Relaxed structures from a DFT study of these cases:
- the reaction Al(Me2amd)2* + H(Me2amd)(g) → Al(Me2amd)3* + H* (on O) (Me2amd = N,N'-dimethylacetamidinate) at a top Al atom (originally bonded to 3 O) on bare amorphous Al2O3
- the reaction Al(Me2amd)3* + 3 H* (on O) → Al vacancy holding 3 H + Al(Me2amd)3(g) (Me2amd = N,N'-dimethylacetamidinate) at a top Al atom (originally bonded to 3 O) on bare amorphous Al2O3
- the reaction Al* + 3 H(Me2amd)(g) → Al vacancy holding 3 H + Al(Me2amd)3(g) (Me2amd = N,N'-dimethylacetamidinate) at a top Al atom (originally bonded to 3 O) on bare amorphous Al2O3
- a top Al atom (originally bonded to 3 O) carrying 2 Me2amd (the surface has 2 H on its O atoms; Me2amd = N,N'-dimethylacetamidinate) on bare amorphous Al2O3
- a top Al atom (originally bonded to 3 O) carrying 3 Me2amd (the surface has 3 H on its O atoms; Me2amd = N,N'-dimethylacetamidinate) on bare amorphous Al2O3

They can include metastable forms and reference structures, such as a clean host or a free molecule. Learned potentials proposed many of the starting structures, and made any amorphous part.

A slab (Al36C12H36N6O57), relaxed in r2SCAN+rVV10 with the first 52 atoms held:
147
Lattice="10.3634 0 0 -0.0736 10.699 0 0 0 30" pbc="T T F"
H 0.559 4.656 6
H 9.607 0.713 6.199
H 5.632 10.403 6.731
O 0.467 5.129 6.829
O 9.748 10.666 6.761
H 9.216 6.821 7.071
O 5.081 10.394 7.52
H 5.85 3.325 7.611
H 1.074 0.032 7.696
O 8.667 6.339 7.703
O 9.895 2.857 7.856
O 7.309 9.059 7.923
O 7.394 1.112 8.008
O 5.21 2.731 8.013
O 2.407 3.369 8.13
Al 9.449 4.684 8.081
Al 1.776 5.05 8.104
O 2.843 6.349 8.106
Al 8.641 10.293 8.097
O 1.708 0.529 8.281
Al 1.059 2.227 8.485
Al 5.694 1.061 8.626
O 7.882 4.029 8.639
O 9.609 8.793 8.656
Al 8.473 2.212 8.85
Al 5.698 9.097 8.78
Al 8.071 7.672 8.858
O 3.776 9.044 9.201
Al 3.864 3.176 9.336
O 0.419 4.942 9.326
O 9.387 0.712 9.424
Al 3.141 7.388 9.432
O 4.031 1.361 9.509
O 6.329 7.542 9.528
Al 2.936 10.63 9.5
O 5.972 10.427 9.972
Al 6.879 4.149 10.114
O 0.801 2.328 10.245
O 5.134 4.168 10.174
Al 10.305 8.272 10.16
O 1.593 7.613 10.329
O 9.011 7.104 10.36
O 7.605 2.534 10.503
O 2.728 4.054 10.619
Al 0.226 0.58 10.739
O 4.096 6.629 10.674
Al 0.954 4.024 10.781
O 1.936 10.629 10.955
O 7.274 5.504 11.122
Al 5.875 6.843 11.183
O 9.971 9.604 11.252
Al 4.009 4.947 11.604
Al 5.889 10.089 11.709
Al 8.995 6.043 11.792
Al 8.071 1.789 11.981
O 10.204 4.67 12.02
Al 1.826 7.18 12.067
O 6.374 8.364 12.138
O 9.764 1.373 12.154
O 7.242 0.339 12.492
O 2.255 5.552 12.536
O 0.103 7.375 12.498
O 4.426 10.568 12.623
O 5.221 5.965 12.665
O 4.393 3.545 12.767
Al 2.514 10.404 12.76
Al 10.086 9.043 12.913
O 2.557 8.501 12.985
O 2.209 1.519 13.339
O 7.449 2.853 13.337
O 8.284 6.372 13.434
Al 1.018 4.586 13.575
Al 7.331 7.863 13.561
O 0.773 10.256 13.601
Al 0.387 1.307 13.671
Al 5.77 3.209 13.805
O 8.554 9.109 13.823
Al 3.257 2.784 13.937
O 0.125 3.064 14.064
Al 7.785 10.669 14.184
Al 4.852 0.17 14.432
Al 5.075 6.114 14.366
O 4.742 1.961 14.624
Al 8.811 2.938 14.571
O 9.05 1.158 14.707
O 2.442 4.144 14.692
O 0.412 5.69 14.821
Al 2.786 8.387 14.783
O 6.209 7.414 14.875
O 5.833 4.584 14.975
Al 9.045 5.877 15.031
O 3.555 6.714 14.958
O 3.407 9.977 14.961
O 6.329 10.41 15.002
H 6.798 4.592 15.331
O 8.336 4.326 15.469
Al 2.026 5.952 15.633
H 6.855 7.325 15.642
O 1.567 7.769 15.902
O 8.417 7.075 16.11
H 8.958 7.827 16.416
H 1.829 1.526 16.48
H 4.116 4.501 16.896
H 4.483 7.692 17.028
H 3.046 0.394 17.059
N 1.058 10.328 17.134
C 2.031 0.746 17.231
H 10.106 1.905 17.254
H 7.439 9.786 17.262
H 8.526 1.106 17.396
H 2.977 3.29 17.45
N 2.247 5.302 17.36
C 10.135 10.459 17.398
N 9.503 9.289 17.502
C 3.303 4.324 17.6
Al 1.174 8.405 17.588
C 9.566 1.078 17.714
H 4.98 9.134 17.902
C 4.413 8.197 17.991
C 8.124 9.316 17.98
H 7.77 8.298 18.127
H 1.99 1.231 18.219
C 1.312 5.505 18.3
N 0.573 6.599 18.287
N 3.026 8.409 18.314
H 3.716 4.423 18.608
H 4.931 7.563 18.726
H 9.587 1.231 18.799
H 8.02 9.845 18.938
H 9.028 5.977 18.976
H 1.638 3.539 19.139
C 9.842 6.659 19.25
H 9.446 7.667 19.255
H 0.036 4.219 19.435
C 1.098 4.455 19.36
C 2.652 8.934 19.475
N 1.336 9.01 19.559
H 4.223 10.227 20.112
H 1.414 4.821 20.34
H 10.167 6.431 20.269
H 9.946 9.673 20.425
C 3.625 9.404 20.511
H 0.978 0.131 20.568
C 0.66 9.757 20.582
H 4.323 8.604 20.766
H 3.126 9.741 21.417
H 0.866 9.389 21.596

A slab (Al36C12H36N6O57), relaxed in r2SCAN+rVV10 with the first 52 atoms held:
147
Lattice="10.3634 0 0 -0.0736 10.699 0 0 0 30" pbc="T T F"
H 0.559 4.656 6
H 9.607 0.713 6.199
H 5.632 10.403 6.731
O 0.467 5.129 6.829
O 9.748 10.666 6.761
H 9.216 6.821 7.071
O 5.081 10.394 7.52
H 5.85 3.325 7.611
H 1.074 0.032 7.696
O 8.667 6.339 7.703
O 9.895 2.857 7.856
O 7.309 9.059 7.923
O 7.394 1.112 8.008
O 5.21 2.731 8.013
O 2.407 3.369 8.13
Al 9.449 4.684 8.081
Al 1.776 5.05 8.104
O 2.843 6.349 8.106
Al 8.641 10.293 8.097
O 1.708 0.529 8.281
Al 1.059 2.227 8.485
Al 5.694 1.061 8.626
O 7.882 4.029 8.639
O 9.609 8.793 8.656
Al 8.473 2.212 8.85
Al 5.698 9.097 8.78
Al 8.071 7.672 8.858
O 3.776 9.044 9.201
Al 3.864 3.176 9.336
O 0.419 4.942 9.326
O 9.387 0.712 9.424
Al 3.141 7.388 9.432
O 4.031 1.361 9.509
O 6.329 7.542 9.528
Al 2.936 10.63 9.5
O 5.972 10.427 9.972
Al 6.879 4.149 10.114
O 0.801 2.328 10.245
O 5.134 4.168 10.174
Al 10.305 8.272 10.16
O 1.593 7.613 10.329
O 9.011 7.104 10.36
O 7.605 2.534 10.503
O 2.728 4.054 10.619
Al 0.226 0.58 10.739
O 4.096 6.629 10.674
Al 0.954 4.024 10.781
O 1.936 10.629 10.955
O 7.274 5.504 11.122
Al 5.875 6.843 11.183
O 9.971 9.604 11.252
Al 4.009 4.947 11.604
Al 5.887 10.09 11.713
Al 8.989 6.045 11.793
Al 8.069 1.786 11.981
O 10.197 4.671 12.013
Al 1.829 7.182 12.066
O 6.37 8.365 12.135
O 9.763 1.369 12.154
O 7.243 0.336 12.495
O 2.248 5.552 12.535
O 0.108 7.378 12.498
O 4.42 10.566 12.635
O 5.223 5.959 12.662
Al 2.51 10.402 12.746
O 4.392 3.543 12.769
Al 10.083 9.043 12.914
O 2.575 8.498 12.984
O 2.21 1.515 13.342
O 7.447 2.846 13.341
O 8.287 6.376 13.438
Al 0.996 4.591 13.562
Al 7.325 7.866 13.563
O 0.78 10.252 13.596
Al 0.387 1.304 13.671
Al 5.768 3.202 13.811
O 8.553 9.109 13.821
Al 3.251 2.787 13.933
O 0.123 3.064 14.05
Al 7.792 10.669 14.192
Al 4.847 0.17 14.445
Al 5.112 6.115 14.369
O 4.728 1.963 14.631
Al 8.814 2.934 14.57
O 9.063 1.157 14.709
O 2.43 4.148 14.685
O 0.402 5.693 14.817
Al 2.829 8.358 14.773
O 6.223 7.415 14.881
O 5.846 4.575 14.979
Al 9.036 5.884 15.048
O 3.582 6.687 14.958
O 3.435 9.946 15.007
O 6.332 10.436 15.006
H 6.811 4.578 15.337
O 8.346 4.317 15.476
Al 2.047 5.908 15.597
H 6.951 7.274 15.621
O 1.606 7.737 15.886
O 8.325 7.041 16.119
H 1.292 1.332 16.454
H 8.727 7.852 16.557
H 2.564 0.184 16.848
H 4.035 4.392 16.958
H 4.433 8.103 17.097
N 0.587 10.115 17.139
C 1.58 0.531 17.154
N 2.175 5.252 17.338
H 6.883 9.87 17.261
H 9.804 1.772 17.382
H 2.814 3.208 17.39
C 9.661 10.307 17.429
H 8.171 1.086 17.465
Al 1.125 8.298 17.544
N 8.905 9.232 17.471
C 3.174 4.221 17.604
C 9.202 0.967 17.797
C 7.543 9.346 17.963
N 0.413 6.522 18.137
H 7.139 8.339 18.086
C 4.26 8.35 18.144
H 1.663 0.996 18.151
C 1.157 5.426 18.191
H 4.796 9.286 18.34
N 2.848 8.461 18.391
H 3.525 4.261 18.638
H 8.864 5.796 18.699
H 4.735 7.56 18.745
H 9.213 1.073 18.888
H 9.133 7.523 18.906
H 7.478 9.846 18.94
H 1.42 3.451 19.029
C 9.598 6.549 19.002
H 10.147 4.102 19.147
C 0.843 4.354 19.199
N 1.046 8.858 19.567
C 2.361 8.888 19.56
H 9.856 6.396 20.055
H 1.034 4.71 20.215
H 9.572 9.443 20.301
H 3.717 10.309 20.397
C 0.257 9.468 20.601
C 3.235 9.368 20.676
H 0.519 10.521 20.78
H 4.034 8.649 20.867
H 0.331 8.944 21.564
H 2.67 9.525 21.592

A slab (Al36C12H36N6O57), relaxed in r2SCAN+rVV10 with the first 52 atoms held:
147
Lattice="10.3634 0 0 -0.0736 10.699 0 0 0 30" pbc="T T F"
H 0.559 4.656 6
H 9.607 0.713 6.199
H 5.632 10.403 6.731
O 0.467 5.129 6.829
O 9.748 10.666 6.761
H 9.216 6.821 7.071
O 5.081 10.394 7.52
H 5.85 3.325 7.611
H 1.074 0.032 7.696
O 8.667 6.339 7.703
O 9.895 2.857 7.856
O 7.309 9.059 7.923
O 7.394 1.112 8.008
O 5.21 2.731 8.013
O 2.407 3.369 8.13
Al 9.449 4.684 8.081
Al 1.776 5.05 8.104
O 2.843 6.349 8.106
Al 8.641 10.293 8.097
O 1.708 0.529 8.281
Al 1.059 2.227 8.485
Al 5.694 1.061 8.626
O 7.882 4.029 8.639
O 9.609 8.793 8.656
Al 8.473 2.212 8.85
Al 5.698 9.097 8.78
Al 8.071 7.672 8.858
O 3.776 9.044 9.201
Al 3.864 3.176 9.336
O 0.419 4.942 9.326
O 9.387 0.712 9.424
Al 3.141 7.388 9.432
O 4.031 1.361 9.509
O 6.329 7.542 9.528
Al 2.936 10.63 9.5
O 5.972 10.427 9.972
Al 6.879 4.149 10.114
O 0.801 2.328 10.245
O 5.134 4.168 10.174
Al 10.305 8.272 10.16
O 1.593 7.613 10.329
O 9.011 7.104 10.36
O 7.605 2.534 10.503
O 2.728 4.054 10.619
Al 0.226 0.58 10.739
O 4.096 6.629 10.674
Al 0.954 4.024 10.781
O 1.936 10.629 10.955
O 7.274 5.504 11.122
Al 5.875 6.843 11.183
O 9.971 9.604 11.252
Al 4.009 4.947 11.604
Al 5.898 10.076 11.708
Al 8.987 6.045 11.799
Al 8.07 1.803 11.99
O 10.209 4.67 12.025
Al 1.819 7.174 12.068
O 6.408 8.362 12.131
O 9.761 1.366 12.162
O 7.212 0.37 12.514
O 2.264 5.552 12.539
O 0.095 7.371 12.503
O 4.419 10.548 12.613
O 5.214 5.953 12.656
Al 2.509 10.403 12.741
O 4.4 3.537 12.76
Al 10.09 9.045 12.911
O 2.536 8.505 12.988
O 2.22 1.506 13.342
O 7.463 2.885 13.335
O 8.258 6.366 13.441
Al 1.039 4.575 13.585
Al 7.355 7.872 13.598
O 0.774 10.259 13.61
Al 0.387 1.308 13.678
Al 5.784 3.234 13.797
O 8.564 9.135 13.805
Al 3.276 2.768 13.933
O 0.128 3.057 14.075
Al 7.776 10.669 14.187
Al 5.015 6.124 14.346
Al 4.856 0.155 14.408
O 4.785 1.947 14.607
Al 8.811 2.963 14.585
O 9.015 1.174 14.725
O 2.459 4.118 14.69
O 0.424 5.683 14.817
O 6.095 7.485 14.795
Al 2.748 8.4 14.787
O 5.82 4.618 14.963
Al 9.054 5.911 15.042
O 3.51 6.722 14.964
O 3.445 9.95 14.987
O 6.312 10.283 14.976
H 6.776 4.645 15.332
H 5.907 8.225 15.394
O 8.34 4.357 15.479
Al 1.992 5.984 15.668
O 1.546 7.796 15.927
O 8.578 7.211 16.04
H 9.214 7.888 16.309
H 2.174 1.543 16.523
H 4.099 4.512 16.867
H 3.317 0.381 17.186
H 0.008 1.999 17.19
N 1.299 10.389 17.175
C 2.307 0.772 17.298
H 4.53 7.179 17.268
H 7.696 9.97 17.251
H 8.789 1.233 17.447
N 2.248 5.326 17.383
H 4.992 8.884 17.405
C 0.016 10.562 17.43
H 3 3.327 17.54
N 9.73 9.402 17.545
C 3.324 4.368 17.619
Al 1.258 8.451 17.631
C 9.843 1.202 17.714
C 4.512 8.044 17.935
H 7.953 8.41 17.997
C 8.336 9.427 17.958
H 2.237 1.277 18.275
N 3.152 8.337 18.302
C 1.349 5.556 18.356
N 0.631 6.66 18.352
H 3.785 4.523 18.599
H 9.924 1.406 18.788
H 5.146 7.799 18.794
H 8.198 9.886 18.949
H 9.094 6.076 19.087
H 1.695 3.604 19.221
C 9.921 6.751 19.334
H 9.536 7.764 19.332
C 1.157 4.522 19.435
H 0.097 4.286 19.532
C 2.835 8.887 19.467
N 1.528 9.038 19.579
H 4.618 9.924 20.038
H 1.487 4.907 20.404
H 10.264 6.534 20.351
H 10.191 9.82 20.446
C 3.846 9.301 20.494
C 0.905 9.802 20.622
H 1.316 0.15 20.653
H 4.349 8.426 20.912
H 3.384 9.852 21.311
H 1.061 9.377 21.623

A slab (Al36C12H36N6O57), relaxed in r2SCAN+rVV10 with the first 52 atoms held:
147
Lattice="10.3634 0 0 -0.0736 10.699 0 0 0 30" pbc="T T F"
H 0.559 4.656 6
H 9.607 0.713 6.199
H 5.632 10.403 6.731
O 0.467 5.129 6.829
O 9.748 10.666 6.761
H 9.216 6.821 7.071
O 5.081 10.394 7.52
H 5.85 3.325 7.611
H 1.074 0.032 7.696
O 8.667 6.339 7.703
O 9.895 2.857 7.856
O 7.309 9.059 7.923
O 7.394 1.112 8.008
O 5.21 2.731 8.013
O 2.407 3.369 8.13
Al 9.449 4.684 8.081
Al 1.776 5.05 8.104
O 2.843 6.349 8.106
Al 8.641 10.293 8.097
O 1.708 0.529 8.281
Al 1.059 2.227 8.485
Al 5.694 1.061 8.626
O 7.882 4.029 8.639
O 9.609 8.793 8.656
Al 8.473 2.212 8.85
Al 5.698 9.097 8.78
Al 8.071 7.672 8.858
O 3.776 9.044 9.201
Al 3.864 3.176 9.336
O 0.419 4.942 9.326
O 9.387 0.712 9.424
Al 3.141 7.388 9.432
O 4.031 1.361 9.509
O 6.329 7.542 9.528
Al 2.936 10.63 9.5
O 5.972 10.427 9.972
Al 6.879 4.149 10.114
O 0.801 2.328 10.245
O 5.134 4.168 10.174
Al 10.305 8.272 10.16
O 1.593 7.613 10.329
O 9.011 7.104 10.36
O 7.605 2.534 10.503
O 2.728 4.054 10.619
Al 0.226 0.58 10.739
O 4.096 6.629 10.674
Al 0.954 4.024 10.781
O 1.936 10.629 10.955
O 7.274 5.504 11.122
Al 5.875 6.843 11.183
O 9.971 9.604 11.252
Al 4.009 4.947 11.604
Al 5.908 10.128 11.682
Al 8.936 6.026 11.785
Al 8.11 1.88 12.008
O 10.108 4.584 11.996
Al 1.87 7.175 12.049
O 9.805 1.378 12.192
O 6.291 8.406 12.173
O 7.328 0.337 12.419
O 0.143 7.327 12.485
O 2.475 5.621 12.636
O 5.217 5.951 12.637
O 4.42 10.538 12.595
Al 2.517 10.367 12.669
O 4.461 3.495 12.753
O 2.63 8.508 12.929
Al 10.092 8.98 12.898
O 2.302 1.402 13.333
O 7.457 2.839 13.265
O 8.532 5.871 13.536
Al 0.473 1.29 13.648
O 0.793 10.211 13.579
Al 5.892 3.226 13.814
Al 6.932 8.393 13.839
O 8.586 9.051 13.816
Al 3.426 2.606 13.894
Al 9.82 4.542 13.859
Al 7.994 0.01 14.054
O 0.259 2.938 14.301
Al 5.133 6.074 14.345
Al 4.896 0.045 14.367
Al 2.388 5.327 14.395
O 4.948 1.805 14.564
O 6.406 9.974 14.632
O 0.682 5.584 14.744
Al 2.822 8.323 14.723
O 9.154 0.973 14.88
O 6.018 4.635 14.907
O 3.538 6.651 14.916
O 6.481 7.091 14.856
O 2.935 3.837 14.98
H 0.482 6.516 14.986
Al 7.628 5.533 15.065
O 3.606 9.796 15.107
O 8.685 4.119 15.273
O 1.264 8.058 15.494
Al 9.392 2.592 15.577
H 0.753 8.868 15.57
H 7.088 2.393 16.382
O 8.314 6.264 16.584
H 7.862 7.083 16.808
H 4.429 4.045 17.093
H 9.4 0.294 17.333
N 9.965 2.296 17.32
H 0.785 0.5 17.397
H 1.932 5.207 17.352
H 0.696 6.458 17.401
C 6.894 2.522 17.463
H 5.852 2.223 17.593
H 2.428 2.853 17.616
C 10.194 0.915 17.745
C 0.365 3.283 17.846
N 10.33 4.534 17.765
N 7.145 3.865 17.9
C 1.03 5.538 17.872
H 7.524 1.807 17.996
C 4.693 4.313 18.121
H 5.164 7.348 18.108
H 9.626 8.523 18.061
C 6.134 4.682 18.219
Al 8.496 5.295 18.23
C 1.698 2.925 18.43
H 4.057 5.137 18.438
N 6.585 5.852 18.614
H 10.157 0.822 18.835
H 4.477 3.449 18.754
H 1.664 1.959 18.928
H 1.29 5.766 18.914
C 5.75 6.969 18.958
H 2.044 3.675 19.136
C 9.753 8.19 19.094
N 9.237 6.857 19.22
H 6.391 7.784 19.301
H 0.465 8.261 19.316
H 9.235 8.912 19.74
H 5.046 6.748 19.77
N 8.853 4.939 20.18
C 9.243 6.188 20.367
H 8.231 3.077 20.799
C 8.567 4.016 21.241
H 0.272 7.226 21.608
C 9.633 6.798 21.677
H 9.445 3.79 21.861
H 7.769 4.362 21.911
H 8.955 7.619 21.926
H 9.614 6.072 22.486

A slab (Al36C12H36N6O57), relaxed in r2SCAN+rVV10 with the first 52 atoms held:
147
Lattice="10.3634 0 0 -0.0736 10.699 0 0 0 30" pbc="T T F"
H 0.559 4.656 6
H 9.607 0.713 6.199
H 5.632 10.403 6.731
O 0.467 5.129 6.829
O 9.748 10.666 6.761
H 9.216 6.821 7.071
O 5.081 10.394 7.52
H 5.85 3.325 7.611
H 1.074 0.032 7.696
O 8.667 6.339 7.703
O 9.895 2.857 7.856
O 7.309 9.059 7.923
O 7.394 1.112 8.008
O 5.21 2.731 8.013
O 2.407 3.369 8.13
Al 9.449 4.684 8.081
Al 1.776 5.05 8.104
O 2.843 6.349 8.106
Al 8.641 10.293 8.097
O 1.708 0.529 8.281
Al 1.059 2.227 8.485
Al 5.694 1.061 8.626
O 7.882 4.029 8.639
O 9.609 8.793 8.656
Al 8.473 2.212 8.85
Al 5.698 9.097 8.78
Al 8.071 7.672 8.858
O 3.776 9.044 9.201
Al 3.864 3.176 9.336
O 0.419 4.942 9.326
O 9.387 0.712 9.424
Al 3.141 7.388 9.432
O 4.031 1.361 9.509
O 6.329 7.542 9.528
Al 2.936 10.63 9.5
O 5.972 10.427 9.972
Al 6.879 4.149 10.114
O 0.801 2.328 10.245
O 5.134 4.168 10.174
Al 10.305 8.272 10.16
O 1.593 7.613 10.329
O 9.011 7.104 10.36
O 7.605 2.534 10.503
O 2.728 4.054 10.619
Al 0.226 0.58 10.739
O 4.096 6.629 10.674
Al 0.954 4.024 10.781
O 1.936 10.629 10.955
O 7.274 5.504 11.122
Al 5.875 6.843 11.183
O 9.971 9.604 11.252
Al 4.009 4.947 11.604
Al 5.845 10.176 11.684
Al 8.933 6.03 11.809
Al 8.12 1.931 12.045
O 10.137 4.635 12.01
Al 1.851 7.174 12.046
O 6.24 8.443 12.114
O 9.788 1.37 12.157
O 7.212 0.445 12.471
O 0.119 7.322 12.502
O 2.469 5.619 12.607
O 5.207 5.938 12.6
O 4.351 10.519 12.625
Al 2.452 10.365 12.674
O 4.648 3.457 12.819
Al 10.063 8.986 12.891
O 2.609 8.487 12.951
O 2.211 1.423 13.295
O 7.676 2.891 13.452
O 8.532 5.817 13.625
O 0.783 10.186 13.586
Al 0.378 1.295 13.676
O 8.522 9.021 13.738
Al 3.452 2.564 13.761
Al 6.871 8.39 13.758
Al 9.876 4.634 13.906
Al 7.851 10.667 14.053
Al 6.015 3.044 14.159
O -0.021 2.97 14.274
Al 2.398 5.298 14.346
Al 5.124 5.986 14.289
Al 4.759 10.669 14.406
O 4.798 1.705 14.609
O 6.352 9.909 14.621
O 9.213 0.849 14.731
O 6.438 7.063 14.695
Al 2.822 8.26 14.73
O 2.847 3.759 14.824
O 0.736 5.63 14.793
O 3.545 6.587 14.905
O 6.031 4.641 15
H 0.604 6.58 15.059
Al 8.791 2.562 15.22
Al 7.571 5.652 15.207
O 3.602 9.701 15.198
O 1.264 8.024 15.538
H 0.75 8.838 15.5
O 7.061 2.177 15.664
O 8.781 4.382 15.708
H 1.237 0.561 16.371
H 2.561 1.722 16.57
H 6.709 2.252 16.552
N 7.524 6.598 16.939
H 6.114 8.237 16.854
C 1.627 1.364 16.999
N 9.633 2.259 17.046
H 3.001 3.623 17.041
H 5.427 6.628 16.989
C 0.64 2.474 17.132
H 9.504 0.141 17.158
H 5.828 4.185 17.228
H 2.322 5.237 17.201
C 6.261 7.253 17.307
N 0.906 3.716 17.368
C 2.252 4.211 17.564
Al 9.305 4.212 17.551
H 8.092 1.023 17.722
C 9.181 1.034 17.699
C 8.564 6.941 17.705
N 9.56 6.1 17.891
H 7.862 8.968 17.925
H 1.852 0.924 17.977
H 1.013 7.172 18.106
H 9.586 8.735 18.244
C 6.081 3.967 18.265
N 7.516 3.895 18.406
H 6.183 7.346 18.395
C 8.595 8.297 18.364
H 5.582 3.026 18.544
H 2.479 4.231 18.637
H 9.539 0.973 18.734
C 0.333 6.538 18.686
H 5.633 4.759 18.882
H 0.879 5.662 19.02
H 8.402 8.228 19.439
N 9.384 3.718 19.527
C 8.07 3.606 19.58
H 0.025 7.082 19.583
H 0.914 3.227 20.185
H 6.78 2.243 20.605
C 10.262 3.298 20.582
C 7.278 3.2 20.784
H 10.009 2.311 20.992
H 6.492 3.931 20.98
H 10.293 4.005 21.422
H 7.904 3.109 21.669

A slab (Al36C12H36N6O57), relaxed in r2SCAN+rVV10 with the first 52 atoms held:
147
Lattice="10.3634 0 0 -0.0736 10.699 0 0 0 30" pbc="T T F"
H 0.559 4.656 6
H 9.607 0.713 6.199
H 5.632 10.403 6.731
O 0.467 5.129 6.829
O 9.748 10.666 6.761
H 9.216 6.821 7.071
O 5.081 10.394 7.52
H 5.85 3.325 7.611
H 1.074 0.032 7.696
O 8.667 6.339 7.703
O 9.895 2.857 7.856
O 7.309 9.059 7.923
O 7.394 1.112 8.008
O 5.21 2.731 8.013
O 2.407 3.369 8.13
Al 9.449 4.684 8.081
Al 1.776 5.05 8.104
O 2.843 6.349 8.106
Al 8.641 10.293 8.097
O 1.708 0.529 8.281
Al 1.059 2.227 8.485
Al 5.694 1.061 8.626
O 7.882 4.029 8.639
O 9.609 8.793 8.656
Al 8.473 2.212 8.85
Al 5.698 9.097 8.78
Al 8.071 7.672 8.858
O 3.776 9.044 9.201
Al 3.864 3.176 9.336
O 0.419 4.942 9.326
O 9.387 0.712 9.424
Al 3.141 7.388 9.432
O 4.031 1.361 9.509
O 6.329 7.542 9.528
Al 2.936 10.63 9.5
O 5.972 10.427 9.972
Al 6.879 4.149 10.114
O 0.801 2.328 10.245
O 5.134 4.168 10.174
Al 10.305 8.272 10.16
O 1.593 7.613 10.329
O 9.011 7.104 10.36
O 7.605 2.534 10.503
O 2.728 4.054 10.619
Al 0.226 0.58 10.739
O 4.096 6.629 10.674
Al 0.954 4.024 10.781
O 1.936 10.629 10.955
O 7.274 5.504 11.122
Al 5.875 6.843 11.183
O 9.971 9.604 11.252
Al 4.009 4.947 11.604
Al 5.852 10.171 11.687
Al 8.926 6.034 11.801
Al 8.122 1.926 12.04
O 10.129 4.636 12.003
Al 1.854 7.171 12.043
O 6.251 8.438 12.124
O 9.793 1.37 12.159
O 7.225 0.437 12.469
O 0.121 7.318 12.499
O 2.466 5.614 12.611
O 5.207 5.964 12.61
O 4.358 10.516 12.625
Al 2.459 10.37 12.672
O 4.623 3.479 12.825
O 2.617 8.489 12.936
Al 10.066 8.982 12.89
O 2.216 1.424 13.306
O 7.681 2.899 13.431
O 8.514 5.828 13.612
O 0.785 10.186 13.581
Al 0.385 1.294 13.679
O 8.528 9.009 13.748
Al 3.454 2.575 13.775
Al 6.872 8.381 13.776
Al 9.866 4.633 13.88
Al 7.861 10.656 14.052
Al 6.039 3.024 14.205
O 10.341 2.972 14.271
Al 5.11 6.003 14.298
Al 2.391 5.284 14.351
Al 4.765 10.667 14.409
O 4.802 1.702 14.601
O 6.359 9.91 14.621
O 9.216 0.844 14.74
Al 2.821 8.261 14.712
O 0.723 5.629 14.782
O 6.432 7.08 14.762
O 2.83 3.748 14.863
O 3.527 6.586 14.907
O 6.007 4.643 14.973
H 0.589 6.59 15.006
Al 8.781 2.553 15.199
Al 7.525 5.62 15.172
O 3.605 9.695 15.192
H 0.751 8.877 15.4
O 1.238 8.048 15.472
O 7.07 2.256 15.688
O 8.784 4.402 15.651
H 2.409 1.908 16.493
H 6.882 2.607 16.612
H 1.267 0.593 16.822
N 7.364 6.255 17.05
N 9.597 2.31 17.064
H 5.362 5.709 17.141
H 5.589 7.465 17.107
C 1.64 1.549 17.182
H 2.867 3.778 17.161
H 2.158 5.381 17.171
H 9.654 0.198 17.33
H 4.868 2.262 17.301
C 0.563 2.579 17.254
Al 9.295 4.423 17.402
H 8.069 0.951 17.487
N 0.779 3.846 17.49
C 5.995 6.524 17.491
C 2.111 4.396 17.637
C 9.126 1.08 17.704
N 9.526 6.342 17.725
C 8.333 6.912 17.693
H 0.673 7.832 17.744
H 7.157 8.683 18
H 2.12 1.397 18.152
N 6.554 3.106 18.157
C 5.248 2.494 18.299
H 8.897 8.898 18.252
C 0.252 7.05 18.382
C 8.059 8.215 18.388
H 1.051 6.351 18.602
H 5.935 6.53 18.584
H 2.348 4.518 18.701
H 9.248 1.135 18.793
H 4.514 3.15 18.783
H 5.272 1.549 18.862
N 8.422 4.095 19.053
C 7.199 3.534 19.202
H 10.3 7.487 19.334
H 7.935 8.068 19.466
H 10.149 4.817 19.97
C 9.118 4.58 20.233
H 5.603 3.113 20.598
C 6.641 3.432 20.602
H 8.677 5.497 20.652
H 9.16 3.837 21.037
H 6.71 4.387 21.126
H 7.214 2.708 21.188
